Relaxed structures from a DFT study of SiHF3 adsorbed on Co/Si-terminated CoSi(100)

They can include metastable forms and reference structures, such as a clean host or a free molecule. Learned potentials proposed many of the starting structures, and made any amorphous part.

A slab (Co48F3HSi49), relaxed in rev-vdW-DF2 with the first 48 atoms held:
101
Lattice="12.4992 0 0 -3.1248 9.3744 0 0 0 25" pbc="T T F"
Co 0 2.219 6
Co 6.25 2.219 6
Co 3.125 5.344 6
Co 9.374 5.344 6
Co 0 8.469 6
Co 6.25 8.469 6
Si 0.983 0 6.055
Si 7.232 0 6.055
Si 4.107 3.125 6.055
Si 10.357 3.125 6.055
Si 0.983 6.25 6.055
Si 7.232 6.25 6.055
Si 4.687 0.58 6.874
Si 10.937 0.58 6.874
Co 2.468 1.562 6.929
Co 8.718 1.562 6.929
Si 1.562 3.704 6.874
Si 7.812 3.704 6.874
Co -0.657 4.687 6.929
Co 5.593 4.687 6.929
Si -1.562 6.829 6.874
Si 4.687 6.829 6.874
Co 2.468 7.812 6.929
Co 8.718 7.812 6.929
Co 4.687 2.468 8.21
Co 10.937 2.468 8.21
Co 1.562 5.593 8.21
Co 7.812 5.593 8.21
Co -1.562 8.718 8.21
Co 4.687 8.718 8.21
Si 0.58 1.562 8.264
Si 6.829 1.562 8.264
Si 3.704 4.687 8.264
Si 9.954 4.687 8.264
Si 0.58 7.812 8.264
Si 6.829 7.812 8.264
Co 5.344 0 9.139
Co 11.594 0 9.139
Si 3.125 0.983 9.084
Si 9.374 0.983 9.084
Co 2.219 3.125 9.139
Co 8.469 3.125 9.139
Si 0 4.107 9.084
Si 6.25 4.107 9.084
Co -0.906 6.25 9.139
Co 5.344 6.25 9.139
Si 3.125 7.232 9.084
Si 9.374 7.232 9.084
Co 0.017 2.229 10.431
Co 6.262 2.217 10.425
Co 3.141 5.337 10.422
Co 9.384 5.341 10.419
Co 0.015 8.466 10.421
Co 6.261 8.464 10.428
Si 0.986 0.001 10.483
Si 7.232 -0.001 10.494
Si 4.111 3.123 10.495
Si 10.361 3.128 10.496
Si 7.232 6.245 10.492
Si 0.986 6.253 10.49
Si 4.696 0.569 11.302
Si 10.942 0.57 11.304
Co 2.485 1.53 11.312
Co 8.733 1.538 11.312
Si 1.58 3.69 11.302
Si 7.818 3.694 11.305
Co 5.616 4.661 11.316
Si -1.549 6.822 11.307
Si 4.691 6.817 11.305
Co 2.484 7.785 11.306
Co 8.729 7.79 11.302
Co -0.656 4.697 11.354
Co 4.733 2.485 12.613
Co 10.991 2.483 12.608
Co 1.614 5.6 12.595
Co 7.871 5.621 12.617
Co -1.527 8.713 12.591
Co 4.729 8.738 12.61
Si 0.615 1.528 12.844
Si 3.734 4.666 12.845
Si 9.984 4.661 12.825
Si 6.849 7.797 12.835
Si 6.861 1.545 12.861
Si 0.604 7.778 12.859
Co 2.219 3.061 13.408
Co 8.465 3.076 13.411
Co 5.335 6.196 13.412
Co 2.204 9.316 13.402
Co 8.463 9.316 13.419
Si 3.221 0.923 13.465
Si 9.469 0.948 13.47
Si 0.113 4.041 13.473
Si 6.352 4.072 13.475
Si 3.214 7.194 13.471
Si 9.447 7.202 13.45
Co -0.877 6.148 13.578
H -0.289 6.838 14.781
Si -1.38 5.634 15.695
F 10.049 4.431 15.873
F -2.077 6.831 16.514
F -0.15 5.154 16.611

A slab (Co48F3HSi49), relaxed in rev-vdW-DF2 with the first 48 atoms held:
101
Lattice="12.4992 0 0 -3.1248 9.3744 0 0 0 25" pbc="T T F"
Co 0 2.219 6
Co 6.25 2.219 6
Co 3.125 5.344 6
Co 9.374 5.344 6
Co 0 8.469 6
Co 6.25 8.469 6
Si 0.983 0 6.055
Si 7.232 0 6.055
Si 4.107 3.125 6.055
Si 10.357 3.125 6.055
Si 0.983 6.25 6.055
Si 7.232 6.25 6.055
Si 4.687 0.58 6.874
Si 10.937 0.58 6.874
Co 2.468 1.562 6.929
Co 8.718 1.562 6.929
Si 1.562 3.704 6.874
Si 7.812 3.704 6.874
Co -0.657 4.687 6.929
Co 5.593 4.687 6.929
Si -1.562 6.829 6.874
Si 4.687 6.829 6.874
Co 2.468 7.812 6.929
Co 8.718 7.812 6.929
Co 4.687 2.468 8.21
Co 10.937 2.468 8.21
Co 1.562 5.593 8.21
Co 7.812 5.593 8.21
Co -1.562 8.718 8.21
Co 4.687 8.718 8.21
Si 0.58 1.562 8.264
Si 6.829 1.562 8.264
Si 3.704 4.687 8.264
Si 9.954 4.687 8.264
Si 0.58 7.812 8.264
Si 6.829 7.812 8.264
Co 5.344 0 9.139
Co 11.594 0 9.139
Si 3.125 0.983 9.084
Si 9.374 0.983 9.084
Co 2.219 3.125 9.139
Co 8.469 3.125 9.139
Si 0 4.107 9.084
Si 6.25 4.107 9.084
Co -0.906 6.25 9.139
Co 5.344 6.25 9.139
Si 3.125 7.232 9.084
Si 9.374 7.232 9.084
Co 0.01 2.216 10.419
Co 6.266 2.212 10.422
Co 3.14 5.341 10.421
Co 9.386 5.339 10.428
Co 0.017 8.478 10.431
Co 6.262 8.467 10.425
Si 0.986 0.004 10.496
Si 4.111 3.128 10.49
Si 10.357 3.12 10.492
Si 7.232 6.249 10.494
Si 0.986 6.25 10.483
Si 4.111 9.372 10.495
Si 4.705 0.565 11.302
Si 10.943 0.569 11.305
Co 8.741 1.536 11.316
Si 1.575 3.697 11.307
Si 7.816 3.692 11.306
Co -0.645 4.665 11.303
Co 5.609 4.66 11.306
Si -1.557 6.819 11.304
Si 4.697 6.818 11.302
Co 2.486 7.78 11.312
Co 8.733 7.787 11.312
Co 2.469 1.572 11.354
Co 4.738 2.475 12.595
Co 10.995 2.496 12.617
Co 1.598 5.588 12.591
Co 7.854 5.613 12.61
Co -1.509 8.733 12.608
Co 4.733 8.735 12.613
Si 0.61 1.537 12.826
Si 6.858 1.54 12.844
Si 9.974 4.671 12.835
Si 0.614 7.777 12.842
Si 3.729 4.653 12.857
Si 6.861 7.794 12.862
Co 8.46 3.07 13.412
Co -0.912 6.19 13.42
Co 5.329 6.192 13.402
Co 2.218 9.31 13.409
Co 8.466 9.325 13.41
Si 3.237 0.916 13.472
Si 9.477 0.946 13.475
Si 0.074 4.076 13.451
Si 6.339 4.069 13.471
Si 3.221 7.173 13.465
Si 9.469 7.197 13.47
Co 2.247 3.025 13.578
H 2.831 3.719 14.782
Si 1.754 2.507 15.697
F 0.678 1.31 15.876
F 1.069 3.703 16.526
F 2.987 2.016 16.602

A slab (Co48F3HSi49), relaxed in rev-vdW-DF2 with the first 48 atoms held:
101
Lattice="12.4992 0 0 -3.1248 9.3744 0 0 0 25" pbc="T T F"
Co 0 2.219 6
Co 6.25 2.219 6
Co 3.125 5.344 6
Co 9.374 5.344 6
Co 0 8.469 6
Co 6.25 8.469 6
Si 0.983 0 6.055
Si 7.232 0 6.055
Si 4.107 3.125 6.055
Si 10.357 3.125 6.055
Si 0.983 6.25 6.055
Si 7.232 6.25 6.055
Si 4.687 0.58 6.874
Si 10.937 0.58 6.874
Co 2.468 1.562 6.929
Co 8.718 1.562 6.929
Si 1.562 3.704 6.874
Si 7.812 3.704 6.874
Co -0.657 4.687 6.929
Co 5.593 4.687 6.929
Si -1.562 6.829 6.874
Si 4.687 6.829 6.874
Co 2.468 7.812 6.929
Co 8.718 7.812 6.929
Co 4.687 2.468 8.21
Co 10.937 2.468 8.21
Co 1.562 5.593 8.21
Co 7.812 5.593 8.21
Co -1.562 8.718 8.21
Co 4.687 8.718 8.21
Si 0.58 1.562 8.264
Si 6.829 1.562 8.264
Si 3.704 4.687 8.264
Si 9.954 4.687 8.264
Si 0.58 7.812 8.264
Si 6.829 7.812 8.264
Co 5.344 0 9.139
Co 11.594 0 9.139
Si 3.125 0.983 9.084
Si 9.374 0.983 9.084
Co 2.219 3.125 9.139
Co 8.469 3.125 9.139
Si 0 4.107 9.084
Si 6.25 4.107 9.084
Co -0.906 6.25 9.139
Co 5.344 6.25 9.139
Si 3.125 7.232 9.084
Si 9.374 7.232 9.084
Co 0.014 2.228 10.432
Co 6.262 2.219 10.426
Co 3.14 5.338 10.425
Co 9.386 5.34 10.419
Co 0.014 8.465 10.424
Co 6.26 8.465 10.427
Si 0.986 0 10.484
Si 7.231 0.001 10.492
Si 4.111 3.126 10.496
Si 10.36 3.128 10.498
Si 7.233 6.243 10.495
Si 0.985 6.254 10.487
Si 4.694 0.571 11.301
Si 10.941 0.571 11.304
Co 2.484 1.531 11.311
Co 8.734 1.538 11.311
Si 1.578 3.689 11.303
Si 7.821 3.697 11.303
Co 5.621 4.663 11.317
Si -1.545 6.818 11.312
Si 4.692 6.819 11.302
Co 2.481 7.787 11.307
Co 8.726 7.791 11.296
Co -0.656 4.69 11.352
Co 4.732 2.488 12.612
Co 10.987 2.48 12.617
Co 1.602 5.603 12.589
Co 7.886 5.623 12.63
Co -1.53 8.711 12.596
Co 4.729 8.742 12.607
Si 0.618 1.526 12.85
Si 9.996 4.649 12.845
Si 3.73 4.67 12.845
Si 6.847 7.802 12.833
Si 6.858 1.547 12.854
Si 0.596 7.785 12.861
Co 2.219 3.062 13.408
Co 8.464 3.077 13.405
Co 5.335 6.199 13.409
Si 9.434 7.214 13.438
Co 2.205 9.32 13.399
Co 8.458 9.322 13.419
Si 3.22 0.929 13.468
Si 9.465 0.946 13.473
Si 0.113 4.024 13.478
Si 6.353 4.072 13.474
Si 3.221 7.197 13.459
Co -0.842 6.121 13.581
H -1.702 6.122 14.815
Si -0.037 6.318 15.661
F 1.573 6.3 15.821
F -0.447 7.709 16.354
F -0.486 5.17 16.692

A slab (Co48F3HSi49), relaxed in rev-vdW-DF2 with the first 48 atoms held:
101
Lattice="12.4992 0 0 -3.1248 9.3744 0 0 0 25" pbc="T T F"
Co 0 2.219 6
Co 6.25 2.219 6
Co 3.125 5.344 6
Co 9.374 5.344 6
Co 0 8.469 6
Co 6.25 8.469 6
Si 0.983 0 6.055
Si 7.232 0 6.055
Si 4.107 3.125 6.055
Si 10.357 3.125 6.055
Si 0.983 6.25 6.055
Si 7.232 6.25 6.055
Si 4.687 0.58 6.874
Si 10.937 0.58 6.874
Co 2.468 1.562 6.929
Co 8.718 1.562 6.929
Si 1.562 3.704 6.874
Si 7.812 3.704 6.874
Co -0.657 4.687 6.929
Co 5.593 4.687 6.929
Si -1.562 6.829 6.874
Si 4.687 6.829 6.874
Co 2.468 7.812 6.929
Co 8.718 7.812 6.929
Co 4.687 2.468 8.21
Co 10.937 2.468 8.21
Co 1.562 5.593 8.21
Co 7.812 5.593 8.21
Co -1.562 8.718 8.21
Co 4.687 8.718 8.21
Si 0.58 1.562 8.264
Si 6.829 1.562 8.264
Si 3.704 4.687 8.264
Si 9.954 4.687 8.264
Si 0.58 7.812 8.264
Si 6.829 7.812 8.264
Co 5.344 0 9.139
Co 11.594 0 9.139
Si 3.125 0.983 9.084
Si 9.374 0.983 9.084
Co 2.219 3.125 9.139
Co 8.469 3.125 9.139
Si 0 4.107 9.084
Si 6.25 4.107 9.084
Co -0.906 6.25 9.139
Co 5.344 6.25 9.139
Si 3.125 7.232 9.084
Si 9.374 7.232 9.084
Co 0.015 2.216 10.424
Co 6.26 2.215 10.427
Co 3.137 5.343 10.426
Co 9.388 5.353 10.432
Co 0.015 8.463 10.425
Co 6.262 8.465 10.419
Si 0.985 0.004 10.487
Si 4.106 3.125 10.492
Si 10.36 3.125 10.484
Si 0.986 6.25 10.496
Si 7.235 6.252 10.498
Si 4.108 9.367 10.495
Si 4.692 0.569 11.302
Si 10.954 0.568 11.312
Co 2.48 1.537 11.307
Co 8.727 1.541 11.296
Si 1.569 3.696 11.302
Si 7.816 3.696 11.303
Co -0.641 4.656 11.31
Co 5.609 4.662 11.311
Si -1.547 6.814 11.303
Si 4.697 6.822 11.303
Co 2.496 7.788 11.317
Co 8.718 7.815 11.352
Co 4.729 2.492 12.607
Co 10.97 2.462 12.595
Co 1.607 5.612 12.612
Co 7.862 5.604 12.617
Co -1.524 8.729 12.589
Co 4.761 8.748 12.63
Si 6.846 1.553 12.833
Si 0.605 7.795 12.844
Si 6.871 7.772 12.846
Si 0.595 1.536 12.86
Si 3.733 4.671 12.853
Si 9.992 4.651 12.85
Si 9.435 0.964 13.437
Co 2.205 3.07 13.401
Co 8.458 3.071 13.418
Co -0.907 6.187 13.408
Co 5.339 6.2 13.405
Co 2.21 9.324 13.409
Si 3.221 0.948 13.46
Si 0.094 4.054 13.468
Si 6.34 4.069 13.473
Si 9.485 7.149 13.479
Si 3.228 7.196 13.474
Co 8.532 9.247 13.583
H 7.67 9.296 14.816
Si 12.466 0.059 15.663
F -1.55 9.349 15.825
F -0.384 1.478 16.332
F 8.84 8.323 16.71
